Relaxed structures: amorphous SiO2/HfO2 with an oxide layer of 50% Ho and 50% Zr

Each slab has the added oxide between SiO2 below and HfO2 above. Learned potentials melted, quenched and relaxed it. DFT then relaxed only its middle, for up to 12 steps.

A slab (Hf24Ho4O110Si24Zr4), relaxed in r2SCAN:
166
Lattice="10.5 0 0 0 10.5 0 0 0 29" pbc="T T F"
O 7.79 6.24 5.12
O 10.41 6.859 5.11
O 4.939 6.402 5.172
O 6.233 4.165 5.345
O 9.533 4.225 5.45
O 2.525 7.428 5.495
O 0.733 9.463 5.481
O 2.498 0.951 5.66
O 7.831 2.153 5.742
Si 6.339 5.727 5.675
Si 9.263 5.832 5.703
O 10.414 1.648 5.767
Si 0.988 7.881 5.83
O 5.089 1.95 5.904
Si 1.001 0.464 6.108
Si 6.422 2.822 6.213
Si 9.294 2.764 6.176
Si 3.802 6.824 6.287
Si 3.625 1.691 6.572
O 2.949 3.075 7.058
O 3.467 5.588 7.32
O 6.349 5.993 7.282
O 9.305 6.053 7.327
O 4.55 7.909 7.252
O 0.857 7.606 7.433
O 0.977 0.293 7.714
O 1.061 4.887 7.67
O 3.947 0.714 7.805
O 9.174 3.035 7.8
O 6.599 3.22 7.8
O 7.126 8.416 7.757
Si 2.572 4.368 7.933
Si 5.906 7.375 7.987
Si 0.24 6.236 8.063
O 9.079 9.995 8.445
O 6.504 0.295 8.55
Si 7.905 3.385 8.777
Si 7.565 9.588 8.776
Si 0.062 10.388 8.964
Si 5.002 0.688 9.093
O 2.807 4.098 9.496
O 7.937 4.819 9.523
O 5.592 7.202 9.55
O 0.026 6.348 9.634
O 0.69 9.114 9.741
O 0.062 1.135 9.995
O 7.855 2.248 9.951
O 5.256 1.986 10.125
O 4.386 10.044 10.054
O 7.433 8.94 10.287
Si 6.406 7.778 10.823
Si 6.646 2.316 11.038
Si 2.469 3.935 11.08
Si 7.769 5.087 11.13
Si 0.113 6.023 11.213
Si 1.2 8.787 11.228
O 2.027 2.313 11.317
O 2.767 8.396 11.282
Si 0.668 1.373 11.473
O 1.296 4.975 11.467
O 7.093 6.506 11.508
Si 4.074 9.352 11.487
O 6.834 3.848 11.642
O 9.269 5.283 11.735
O 0.399 7.513 11.868
O 5.37 8.434 11.878
O 1.017 10.245 12.017
O 3.705 4.119 12.05
O 6.524 1.311 12.282
O 10.228 1.864 12.63
O 3.784 10.366 12.676
Ho 4.043 2.144 12.956
O 8.688 9.905 13.944
Zr 6.932 0.176 14.079
Ho 0.077 0.292 14.109
O 2.276 1.551 14.313
O 5.123 3.656 14.3
O 5.073 1.066 14.575
O 2.196 4.272 14.63
Hf 3.968 5.084 14.793
Ho 3.394 10.285 14.985
O 6.012 9.145 15.161
O 7.533 1.476 15.496
O 4.826 6.801 15.566
O 1.142 9.609 15.724
O 0.082 1.462 15.963
Zr 1.905 2.815 15.963
Ho 5.52 2.506 16.144
Si 5.317 8.184 16.264
Zr 8.953 2.623 16.506
O 0.108 3.987 16.493
O 3.853 4.146 16.523
O 7.341 3.897 16.594
O 3.502 1.281 16.666
O 3.943 8.97 16.743
Hf 0.265 10.105 17.414
O 6.21 8.257 17.698
O 8.855 0.858 17.88
O 5.546 0.443 18.234
O 1.608 0.854 18.151
O 1.996 3.394 18.162
O 5.48 5.797 18.22
O 2.032 5.93 18.207
O 9.01 5.874 18.214
Hf 3.418 10.306 18.242
O 5.458 3.228 18.326
O 9.199 8.866 18.295
O 9.084 3.357 18.407
Hf 0.287 4.801 18.359
Hf 3.753 4.691 18.544
Zr 7.206 4.674 18.49
O 1.666 8.943 18.47
Hf 7.338 10.006 18.474
Hf 5.529 7.337 19.627
Hf 8.899 7.339 19.609
Hf 2.166 7.4 19.631
Hf 5.462 1.947 19.798
Hf 8.998 1.988 19.848
Hf 1.831 2.14 19.766
O 3.602 1.038 19.872
O 3.911 8.803 19.869
O 7.298 0.889 20.003
O 3.82 6.248 19.996
O 7.222 6.242 19.995
O 0.27 6.782 19.961
O 7.207 8.791 20.095
O 0.158 1.017 20.186
O 3.712 3.537 20.21
O 7.227 3.477 20.193
O 0.343 3.719 20.162
O 2.004 2.488 21.823
O 5.502 2.486 21.823
O 9.003 2.487 21.824
O 2.001 7.737 21.824
O 5.503 7.737 21.826
O 9.003 7.737 21.826
O 2.006 5.013 22.016
O 5.502 5.012 22.019
O 9.004 5.01 22.023
O 2.004 10.262 22.019
O 5.505 10.262 22.018
O 9.002 10.261 22.023
Hf 0.254 3.898 22.307
Hf 3.754 3.898 22.308
Hf 7.252 3.899 22.308
Hf 0.254 9.148 22.311
Hf 3.753 9.149 22.308
Hf 7.253 9.148 22.312
Hf 2.005 1.235 23.406
Hf 5.504 1.233 23.406
Hf 9.003 1.233 23.408
Hf 2.005 6.482 23.406
Hf 5.503 6.483 23.409
Hf 9.004 6.483 23.409
O 0.254 0.085 23.833
O 3.755 0.086 23.833
O 7.253 0.086 23.837
O 0.254 2.525 23.777
O 3.753 2.526 23.779
O 7.249 2.525 23.778
O 0.257 5.333 23.832
O 3.754 5.335 23.835
O 7.252 5.336 23.832
O 0.254 7.773 23.781
O 3.749 7.776 23.778
O 7.253 7.775 23.784

A slab (Hf24Ho4O110Si24Zr4), relaxed in r2SCAN:
166
Lattice="10.5 0 0 0 10.5 0 0 0 29" pbc="T T F"
O 7.074 5.351 5.21
O 8.519 3.264 5.281
O 4.987 6.878 5.37
O 9.658 9.838 5.401
O 0.181 1.954 5.549
O 5.812 2.971 5.648
O 0.359 4.674 5.562
O 2.232 6.563 5.64
O 10.15 7.222 5.573
O 3.707 4.437 5.685
O 7.643 7.976 5.651
Si 7.146 3.866 5.878
Si 6.57 6.749 5.86
Si 9.993 3.36 5.972
Si 3.713 6.039 6.033
Si 0.732 6.16 6.141
Si 9.18 8.419 6.077
Si 0.029 0.477 6.201
O 3.584 1.677 6.293
Si 4.358 3.107 6.382
O 1.559 10.446 6.409
Si 2.772 0.63 7.251
O 6.54 6.491 7.449
O 7.267 3.893 7.503
O 9.779 0.637 7.645
O 9.819 3.483 7.584
O 3.912 6.239 7.637
O 9.44 8.628 7.696
O 0.684 6.24 7.771
O 3.672 9.899 7.853
O 4.418 3.445 7.952
O 2.139 1.494 8.48
Si 8.556 4.02 8.458
Si 5.299 6.483 8.46
Si 9.726 9.904 8.722
O 8.817 5.601 8.781
O 5.28 8.021 8.992
Si 4.64 9.495 9.102
Si 10.309 6.187 9.161
O 5.786 0.159 9.401
Si 4.619 3.829 9.484
O 0.685 10.15 9.506
O 5.336 5.302 9.587
Si 1.155 1.188 9.72
O 8.172 3.062 9.663
O 10.365 2.105 9.956
O 10.241 7.577 9.964
O 8.733 9.652 9.98
O 5.477 2.693 10.236
O 3.164 3.829 10.23
O 0.414 5.146 10.277
O 3.687 9.406 10.41
Si 5.99 1.22 10.646
Si 9.003 2.358 10.911
Si 9.296 8.427 11.028
O 2.045 1.503 11.126
O 7.474 1.476 11.353
Si 2.585 3.045 11.511
O 8.119 7.465 11.563
O 5.038 0.613 11.822
O 9.144 3.82 11.786
Si 0.057 4.716 11.812
Si 4.217 9.698 11.9
O 9.651 1.457 12.214
O 1.359 3.803 12.237
O 10.193 9.116 12.171
O 5.339 8.622 12.43
O 3.772 2.922 12.59
O 10.133 5.79 12.902
Ho 7.973 5.857 12.899
O 2.963 9.66 12.889
Ho 0.816 0.166 12.966
O 6.011 4.48 13.416
Zr 8.125 1.218 13.572
Si 5.009 3.205 13.562
Si 6.275 8.763 13.747
O 7.345 9.945 13.707
O 6.11 2.05 13.954
O 7.029 7.389 14.184
O 9.912 0.706 14.622
O 2.402 0.644 14.848
O 2.156 7.607 14.856
O 5.243 8.934 15.037
Zr 3.182 9.209 15.002
O 8.316 2.636 15.136
O 4.304 3.376 15.088
Zr 6.594 3.588 15.611
Ho 2.592 5.672 15.569
O 1.16 3.548 15.653
O 7.564 5.284 15.766
O 4.627 6.157 15.767
Hf 10.125 2.104 16.108
Hf 2.76 2.232 16.116
Zr 6.266 6.98 16.127
O 3.014 9.311 17.045
O 1.194 1.344 17.071
O 6.622 3.274 17.543
O 3.766 1.285 17.588
O 2.207 6.144 17.598
O 6.317 8.573 17.599
O 9.35 0.794 17.657
O 9.751 3.372 17.736
O 2.711 3.557 17.767
O 9.594 8.657 17.821
O 6.374 0.594 17.942
O 6.511 6.013 17.924
Ho 0.917 9.838 17.941
O 9.767 5.861 17.973
Hf 4.654 9.989 18.115
Hf 0.967 4.54 18.244
Hf 8.076 4.689 18.256
Hf 7.98 9.811 18.304
O 4.367 8.35 19.284
Hf 9.831 1.919 19.429
Hf 6.331 2.086 19.389
Hf 3.032 2.207 19.378
Hf 2.788 6.997 19.402
Hf 9.78 7.297 19.395
O 1.156 8.231 19.4
Hf 6.135 7.194 19.476
O 1.039 3.084 19.638
O 8.066 3.157 19.642
O 4.687 3.118 19.703
O 7.922 8.358 19.702
O 0.873 0.514 19.768
O 4.466 0.516 19.855
O 8.091 0.577 19.897
O 1.077 5.733 19.893
O 8.035 5.841 19.906
O 4.509 5.936 19.909
O 2.773 1.717 21.527
O 6.279 1.713 21.526
O 9.776 1.716 21.53
O 2.773 6.967 21.528
O 6.278 6.964 21.524
O 9.779 6.965 21.524
O 2.777 4.438 21.723
O 6.277 4.436 21.717
O 9.777 4.436 21.725
O 2.776 9.689 21.726
O 6.278 9.685 21.72
O 9.776 9.688 21.72
Hf 1.025 0.303 22.012
Hf 4.527 0.301 22.009
Hf 8.027 0.303 22.011
Hf 1.027 5.553 22.012
Hf 4.527 5.552 22.008
Hf 8.027 5.551 22.006
Hf 2.777 2.965 23.112
Hf 6.276 2.966 23.11
Hf 9.776 2.965 23.116
Hf 2.775 8.216 23.113
Hf 6.277 8.214 23.11
Hf 9.776 8.214 23.11
O 1.026 1.671 23.487
O 4.526 1.669 23.481
O 8.027 1.67 23.486
O 1.027 4.113 23.54
O 4.528 4.111 23.535
O 8.023 4.113 23.537
O 1.024 6.92 23.487
O 4.529 6.918 23.482
O 8.028 6.92 23.48
O 1.024 9.363 23.538
O 4.527 9.36 23.536
O 8.025 9.362 23.537

A slab (Hf24Ho4O110Si24Zr4), relaxed in r2SCAN:
166
Lattice="10.5 0 0 0 10.5 0 0 0 29" pbc="T T F"
O 1.726 0.815 5.218
O 8.563 4.352 5.272
O 9.904 9.843 5.34
O 4.494 1.259 5.417
O 8.873 7.211 5.351
O 7.326 1.817 5.542
O 9.898 2.016 5.576
O 2.766 3.223 5.6
O 5.592 3.574 5.823
Si 0.227 0.651 5.88
Si 2.967 1.622 5.911
Si 8.208 5.837 5.928
O 6.58 5.995 5.881
Si 8.563 2.838 5.958
Si 5.797 2.002 6.085
O 1.761 5.754 6.104
Si 9.53 8.482 6.167
Si 2.728 4.519 6.553
Si 5.654 4.928 6.689
O 0.451 7.987 6.721
O 4.114 5.325 6.815
Si 1.43 6.865 7.255
O 8.553 8.902 7.38
O 0.432 0.506 7.496
O 2.876 1.287 7.505
O 8.64 5.703 7.499
O 8.455 3.114 7.571
O 5.712 1.647 7.656
O 2.737 7.598 7.886
O 2.188 3.916 7.968
O 6.353 4.644 8.135
Si 7.969 4.474 8.346
Si 1.719 0.686 8.48
O 0.811 6.047 8.507
O 6.681 10.021 8.798
Si 8.082 9.222 8.878
Si 5.965 0.977 9.119
O 2.221 9.809 9.067
Si 1.405 4.669 9.155
Si 2.754 8.343 9.295
O 0.162 3.78 9.678
O 7.87 7.81 9.691
O 9.253 9.978 9.747
O 1.381 1.544 9.796
O 8.278 4.628 9.899
O 4.238 8.246 9.874
O 4.596 0.646 9.95
O 6.721 1.993 10.187
O 1.748 7.761 10.408
O 2.306 5.157 10.457
Si 9.672 4.541 10.717
O 10.454 5.92 11.024
Si 1.515 6.392 11.202
Si 7.556 7.7 11.291
Si 9.42 9.718 11.345
Si 1.339 1.333 11.401
Si 4.603 8.032 11.435
Si 4.294 0.471 11.543
O 6.024 7.364 11.502
O 10.494 0.363 11.835
O 2.722 0.607 11.836
Si 6.729 2.145 11.852
O 10.183 8.364 11.863
O 7.932 9.217 11.854
O 9.282 3.875 12.128
O 8.167 6.478 12.134
O 3.624 6.972 12.149
O 4.664 9.507 12.109
O 5.207 1.589 12.347
O 1.068 2.58 12.309
O 7.966 1.339 12.415
O 6.671 3.602 12.685
O 1.37 6.712 12.859
Si 0.015 7.634 13.242
Ho 9.762 2.021 13.386
Zr 8.239 5.022 13.478
Zr 3.266 6.718 14.142
O 9.706 6.522 14.166
O 0.418 8.711 14.351
O 4.873 7.707 14.517
Ho 5.446 3.394 14.573
O 9.2 3.675 14.749
O 6.834 5.126 15.01
O 4.198 5.185 15.054
O 0.75 1.798 15.219
O 8.891 0.759 15.493
O 1.427 4.995 15.489
O 6.316 1.68 15.708
O 2.302 7.615 15.708
Hf 5.928 6.758 15.845
Ho 0.236 10.223 15.89
Hf 0.355 6.783 15.965
Hf 0.232 3.477 16.071
O 7.175 8.2 16.107
O 3.934 2.757 16.174
Hf 4.71 1.043 16.736
O 9.784 8.28 16.697
O 3.868 9.789 16.652
O 9.635 5.433 16.936
Hf 7.949 1.357 17.035
Ho 3.124 4.724 17.038
O 4.48 6.707 17.365
O 1.521 3.377 17.704
Zr 2.923 8.346 17.664
O 1.41 9.766 17.728
O 6.604 10.346 17.686
O 9.43 2.823 17.752
O 6.863 3.134 17.825
O 1.562 6.588 17.808
Zr 8.103 8.589 17.797
O 7.031 6.367 17.89
O 9.198 10.465 18.134
Hf 8.213 4.671 18.157
O 4.554 1.359 18.724
O 4.467 4.66 18.961
Hf 5.485 6.496 19.225
O 4.347 8.432 19.216
Hf 0.463 3.171 19.345
O 9.57 8.035 19.28
Hf 5.63 3.041 19.424
Hf 0.401 6.508 19.45
Hf 0.279 9.864 19.353
Hf 5.62 10.069 19.449
O 9.586 4.823 19.56
O 6.849 8.402 19.715
O 1.055 1.265 19.811
O 1.592 4.784 19.941
O 6.85 4.779 19.886
O 1.588 8.264 19.877
O 6.774 1.294 19.971
O 0.376 3.039 21.517
O 5.626 3.039 21.523
O 0.374 6.54 21.518
O 5.623 6.542 21.523
O 0.373 10.039 21.518
O 5.622 10.04 21.524
O 2.904 3.04 21.716
O 8.153 3.041 21.72
O 2.902 6.54 21.717
O 8.151 6.543 21.721
O 2.901 10.04 21.718
O 8.15 10.041 21.721
Hf 1.79 1.29 22.001
Hf 7.04 1.291 22.009
Hf 1.791 4.788 22.002
Hf 7.041 4.791 22.007
Hf 1.789 8.29 22.002
Hf 7.038 8.291 22.01
Hf 4.376 3.039 23.107
Hf 9.628 3.04 23.105
Hf 4.374 6.538 23.107
Hf 9.627 6.54 23.105
Hf 4.373 10.039 23.108
Hf 9.627 10.04 23.105
O 0.422 1.291 23.473
O 3.229 1.291 23.53
O 5.67 1.289 23.48
O 8.481 1.291 23.533
O 0.422 4.788 23.472
O 3.23 4.79 23.531
O 5.671 4.789 23.477
O 8.483 4.793 23.532
O 0.422 8.29 23.475
O 3.229 8.29 23.529
O 5.67 8.29 23.482
O 8.482 8.292 23.534

A slab (Hf24Ho4O110Si24Zr4), relaxed in r2SCAN:
166
Lattice="10.5 0 0 0 10.5 0 0 0 29" pbc="T T F"
O 9.453 1.031 5.218
O 2.692 1.472 5.23
O 0.976 9.902 5.21
O 9.105 8.671 5.417
O 3.424 9.337 5.403
O 3.265 4.152 5.453
O 4.354 6.725 5.476
O 8.498 3.562 5.599
Si 9.963 10.041 5.729
O 0.69 3.065 5.848
Si 2.359 10.477 5.825
O 5.934 4.643 5.888
O 8.193 6.123 5.943
Si 9.647 2.476 6.013
Si 2.338 2.895 5.981
Si 4.397 5.188 6.091
Si 4.208 8.184 6.223
Si 7.524 4.675 6.328
Si 8.807 7.499 6.55
O 5.645 8.907 6.502
O 10.143 7.243 7.413
O 9.979 10.101 7.352
O 2.252 0.192 7.457
O 2.799 2.696 7.537
O 9.347 2.107 7.576
O 3.351 7.867 7.576
O 7.481 0.161 7.703
O 3.961 5.355 7.659
O 7.769 8.031 7.657
Si 6.704 9.219 7.687
O 7.533 4.379 7.914
Si 9.003 0.622 8.133
Si 2.952 1.328 8.402
Si 3.072 6.487 8.412
O 1.5 6.109 8.545
O 4.458 0.77 8.665
Si 0.36 7.176 8.899
O 5.881 9.131 9.082
Si 8.29 4.011 9.35
O 9.996 3.908 9.374
O 1.232 8.474 9.429
O 1.735 1.776 9.502
O 9.145 0.363 9.731
O 7.863 2.51 9.788
Si 4.954 10.221 9.798
O 3.496 6.981 9.888
Si 0.698 2.931 10.12
O 10.093 6.658 10.262
Si 2.623 8.326 10.263
O 3.527 9.633 10.271
O 7.59 4.933 10.492
Si 8.787 1.576 10.764
O 1.711 3.909 10.918
O 5.739 0.463 10.961
O 10.225 2.171 11.199
O 6.045 6.996 11.302
Si 7.048 5.857 11.763
O 2.394 7.909 11.793
O 5.475 2.974 11.947
Si 10.041 6.456 11.887
Si 6.216 1.586 12.01
O 7.863 1.425 12.074
O 8.542 6.207 12.39
Si 1.833 4.31 12.484
O 0.439 5.229 12.672
O 3.216 5.116 12.756
Ho 4.45 7.081 12.765
O 0.077 7.7 12.759
O 4.502 9.238 13.004
O 6.184 5.384 13.171
Si 1.568 8.264 13.152
O 2.02 3.047 13.516
O 5.827 1.094 13.554
Ho 4.367 3.471 13.748
O 7.068 9.138 13.679
O 1.449 9.741 13.691
Si 5.669 9.932 13.792
O 2.505 7.544 14.273
O 8.344 4.187 14.918
Ho 10.085 5.618 14.997
Zr 6.868 5.538 15.21
O 8.284 6.975 15.166
Ho 7.487 2.208 15.441
O 5.777 3.725 15.376
O 5.529 10.013 15.407
Hf 1.673 2.166 15.522
O 0.494 0.458 15.581
O 5.676 7.241 15.616
Hf 7.351 8.726 15.648
O 8.217 0.149 15.741
Zr 1.846 9.186 15.669
O 0.402 3.719 15.776
O 0.433 7.471 15.881
O 3.042 0.449 15.989
O 3.446 3.027 15.965
Hf 9.725 0.236 17.107
Zr 4.687 0.071 17.167
O 8.769 2.219 17.222
O 3.504 8.702 17.163
O 5.991 1.837 17.302
O 6.385 5.358 17.326
O 9.105 5.501 17.349
O 8.819 8.782 17.278
Hf 4.891 3.752 17.385
O 3.835 5.513 17.403
O 0.951 1.991 17.543
O 6.192 8.98 17.536
O 0.869 9.245 17.586
O 1.026 5.492 17.717
Hf 4.927 7.188 17.684
Hf 10.239 3.767 17.823
Hf 10.259 7.255 17.81
O 3.467 0.315 18.807
O 3.433 3.463 18.81
O 8.702 0.286 18.957
Hf 7.404 1.956 18.986
Hf 2.478 5.409 19.008
Hf 7.637 5.458 18.995
Hf 2.166 1.863 19.137
Hf 2.284 9.017 19.052
Zr 7.579 9.032 19.063
O 8.701 3.714 19.234
O 3.467 7.245 19.206
O 8.702 7.212 19.25
O 6.133 3.69 19.317
O 6.157 7.117 19.385
O 6.237 0.251 19.518
O 0.965 3.681 19.523
O 0.954 7.366 19.476
O 1.041 0.203 19.619
O 2.104 1.972 21.15
O 2.103 5.466 21.148
O 2.102 8.971 21.145
O 7.354 1.971 21.151
O 7.353 5.468 21.153
O 7.351 8.969 21.151
O 4.825 1.967 21.34
O 10.076 1.974 21.346
O 4.825 5.464 21.345
O 10.074 5.47 21.344
O 4.824 8.965 21.342
O 10.074 8.971 21.346
Hf 0.69 0.222 21.632
Hf 5.941 0.217 21.632
Hf 0.693 3.722 21.634
Hf 5.943 3.716 21.633
Hf 0.688 7.22 21.629
Hf 5.939 7.216 21.633
Hf 3.358 1.966 22.733
Hf 8.606 1.971 22.737
Hf 3.354 5.463 22.734
Hf 8.606 5.468 22.737
Hf 3.352 8.965 22.731
Hf 8.603 8.969 22.736
O 2.06 0.217 23.105
O 7.309 0.219 23.108
O 2.062 3.72 23.109
O 7.312 3.719 23.109
O 2.058 7.221 23.101
O 7.308 7.222 23.108
O 4.502 0.216 23.155
O 9.751 0.221 23.157
O 4.505 3.712 23.158
O 9.754 3.722 23.162
O 4.499 7.214 23.157
O 9.75 7.218 23.158

A slab (Hf24Ho4O110Si24Zr4), relaxed in r2SCAN:
166
Lattice="10.5 0 0 0 10.5 0 0 0 29" pbc="T T F"
O 9.097 1.572 5.232
O 8.231 4.339 5.32
O 7.171 6.848 5.322
O 8.261 9.441 5.377
O 0.413 10.182 5.621
Si 9.341 0.075 5.883
Si 8.939 3.014 6.024
O 5.529 4.785 5.992
Si 7.1 5.345 6.002
Si 7.196 8.347 6.01
O 5.653 8.899 6.027
O 3.192 10.084 5.973
O 5.599 0.946 6.206
O 2.897 3.779 6.445
O 10.487 3.394 6.535
Si 4.717 10.113 6.593
Si 1.708 10.411 6.605
O 1.726 1.472 7.043
O 7.702 2.66 7.047
Si 1.526 3.075 7.109
Si 4.393 4.19 7.051
Si 6.295 1.896 7.344
O 9.164 0.213 7.501
O 7.702 8.119 7.539
O 7.541 5.536 7.562
O 5.116 2.912 7.746
O 1.435 9.415 7.861
O 4.487 10.1 8.202
O 4.138 5.215 8.283
O 6.744 0.899 8.536
Si 7.386 6.855 8.506
O 1.603 3.578 8.642
Si 8.28 0.438 8.821
O 5.848 6.997 9.005
Si 1.497 9.075 9.412
O 9.042 1.668 9.496
Si 5.002 5.741 9.631
O 1.762 7.515 9.594
O 8.491 6.919 9.679
Si 4.233 10.408 9.717
O 7.91 9.759 9.904
O 4.206 1.426 10.161
O 0.22 9.685 10.162
O 2.764 9.818 10.159
Si 1.444 3.749 10.265
O 6.165 4.901 10.514
O 3.844 6.212 10.637
O 5.215 9.537 10.62
O 1.286 5.301 10.671
Si 2.263 6.571 10.836
O 0.203 2.963 10.909
Si 9.326 2.143 11.003
O 2.761 3.277 11.046
Si 6.772 9.54 11.086
Si 8.357 7.246 11.273
O 8.129 3.165 11.421
Si 3.771 2.147 11.571
O 6.957 7.997 11.551
Si 7.277 4.521 11.716
Si 10.22 9.779 11.721
O 9.536 0.763 11.864
O 8.321 5.772 11.933
O 9.455 8.286 11.915
O 5.135 2.835 12.077
O 6.974 0.148 12.213
O 2.138 7.363 12.223
Ho 3.051 9.487 12.502
O 3.219 1.155 12.719
O 0.856 9.659 12.823
O 6.721 4.359 13.266
O 4.947 9.323 13.398
Si 5.482 3.303 13.595
Zr 6.471 0.054 14.141
O 4.256 4.071 14.238
Ho 0.906 7.711 14.174
O 5.929 2.023 14.473
O 2.749 8.998 14.699
O 6.74 8.53 14.78
O 8.462 0.011 14.86
O 9.437 6.71 14.859
O 0.642 1.252 15.034
O 1.821 6.079 15.087
Zr 4.617 8.334 15.208
O 9.296 3.317 15.42
Si 9.927 0.34 15.489
Ho 2.888 1.023 15.475
Hf 3.154 4.844 15.724
Zr 8.53 5.03 15.661
O 10.469 9.275 15.657
O 4.662 6.363 15.772
Zr 8.409 8.28 15.797
O 5.075 10.241 15.833
O 2.379 3.003 15.89
O 7.388 6.62 16.497
Ho 0.371 2.875 16.863
O 9.719 0.755 17.114
O 9.719 5.015 17.317
O 1.867 0.726 17.431
O 4.398 1.377 17.541
O 4.494 4.431 17.453
O 7.092 4.367 17.459
O 4.847 8.19 17.517
O 7.45 9 17.456
O 1.881 4.9 17.563
Hf 5.694 6.192 17.588
O 9.767 7.982 17.644
O 6.99 1.252 17.694
O 1.862 8.074 17.704
Hf 0.554 9.712 17.947
Hf 5.712 10.095 17.865
Hf 5.738 2.852 18.078
Hf 0.563 6.408 18.085
O 9.507 2.856 18.842
Hf 8.454 1.144 19.081
Hf 3.032 1.203 19.116
Hf 8.463 4.607 19.077
Hf 3.301 8.119 19.141
Hf 8.333 8.17 19.148
Hf 3.114 4.557 19.163
O 4.295 6.322 19.164
O 7.021 6.469 19.338
O 4.258 9.948 19.282
O 9.578 9.925 19.338
O 1.82 2.87 19.501
O 4.358 2.914 19.534
O 9.597 6.302 19.504
O 7.074 2.944 19.639
O 1.761 9.886 19.605
O 6.987 9.902 19.638
O 1.824 6.38 19.663
O 2.934 1.145 21.241
O 8.186 1.153 21.247
O 2.936 4.649 21.242
O 8.186 4.643 21.247
O 2.935 8.147 21.246
O 8.185 8.147 21.246
O 0.407 1.147 21.436
O 5.658 1.149 21.436
O 0.408 4.649 21.438
O 5.658 4.646 21.44
O 0.407 8.148 21.44
O 5.659 8.147 21.441
Hf 1.522 2.898 21.722
Hf 6.775 2.898 21.733
Hf 1.523 6.399 21.728
Hf 6.772 6.396 21.73
Hf 1.523 9.898 21.726
Hf 6.773 9.899 21.728
Hf 4.186 1.146 22.826
Hf 9.438 1.147 22.831
Hf 4.186 4.645 22.828
Hf 9.438 4.646 22.831
Hf 4.187 8.146 22.83
Hf 9.437 8.147 22.83
O 2.892 2.898 23.196
O 8.143 2.9 23.21
O 2.892 6.398 23.203
O 8.143 6.399 23.203
O 2.892 9.901 23.201
O 8.143 9.901 23.201
O 0.086 2.896 23.251
O 5.333 2.895 23.255
O 0.085 6.397 23.254
O 5.334 6.396 23.254
O 0.085 9.898 23.254
O 5.333 9.897 23.252
